Relaxed point defects in MgCd3Se4 (Pmn21)

Each is one defect in a periodic cell, named by the atoms that it adds and removes. Nearby atoms may have rearranged, and its site needn't be the most stable one. Unless it was free, the lattice is the bulk crystal's, which may come from another functional.

One Se vacancy (Cd24Mg8Se31), relaxed in r2SCAN+rVV10:
63
Lattice="8.572 7.4196 -6.9891 17.1439 0 -13.9782 -17.1439 -14.8392 0" pbc="T T T"
Se 19.358 2.412 -18.358
Se 12.629 -1.234 -18.253
Se 21.547 6.27 -18.334
Se 10.67 -4.733 -18.233
Cd 8.572 -6.181 -17.501
Cd 17.144 1.226 -17.474
Cd 19.487 4.885 -17.476
Se 4.302 -6.166 -14.913
Se 12.907 1.264 -14.907
Se 2.156 -9.892 -14.82
Se 8.572 -6.275 -14.834
Se 10.592 -2.384 -14.792
Se 17.144 1.166 -14.817
Cd 6.459 -4.908 -14.036
Cd 10.685 -4.908 -14.036
Cd 12.839 -1.227 -14.011
Cd 2.106 -12.38 -13.877
Cd 4.301 -8.612 -13.9
Cd 15.038 2.459 -13.877
Mg 8.572 -1.225 -13.711
Se 6.358 -5.008 -11.369
Se 10.823 2.458 -11.368
Se 4.169 -1.15 -11.345
Se 13.086 6.185 -11.264
Se -2.098 -12.152 -11.244
Se 2.034 -5.142 -11.25
Se 8.572 -1.24 -11.084
Mg -4.181 -13.526 -10.495
Cd -1.536 -9.537 -10.504
Cd 1.536 -9.537 -10.504
Cd 0 -6.88 -10.506
Mg 4.248 -6.213 -10.498
Cd 2.08 -2.584 -10.476
Cd 6.228 -2.535 -10.487
Cd 8.572 1.446 -10.478
Cd 10.834 4.964 -10.489
Mg 8.572 -1.234 -8.255
Se -4.335 -6.156 -7.918
Se 4.27 1.253 -7.924
Se -6.454 -9.903 -7.831
Se -2.02 -9.804 -7.803
Se 0 -6.322 -7.812
Se 6.416 -2.472 -7.831
Se 2.109 -2.448 -7.817
Se 8.572 1.25 -7.825
Cd -4.268 -8.647 -7.022
Cd -2.138 -4.976 -7.043
Cd 2.138 -4.976 -7.043
Mg 0 -1.262 -6.95
Mg 8.572 6.147 -7.014
Cd -6.387 -12.386 -6.898
Cd 4.271 -1.192 -6.911
Cd 6.387 2.454 -6.898
Se -8.572 -8.671 -4.442
Se -2.251 -4.962 -4.379
Se 0 -1.288 -4.372
Se -10.605 -12.562 -4.26
Mg -12.82 -13.633 -3.509
Cd -10.652 -10.003 -3.487
Mg -4.391 -6.106 -3.506
Cd -2.262 -2.456 -3.5
Se -10.681 -9.868 -0.828
Se -2.118 -2.483 -0.842
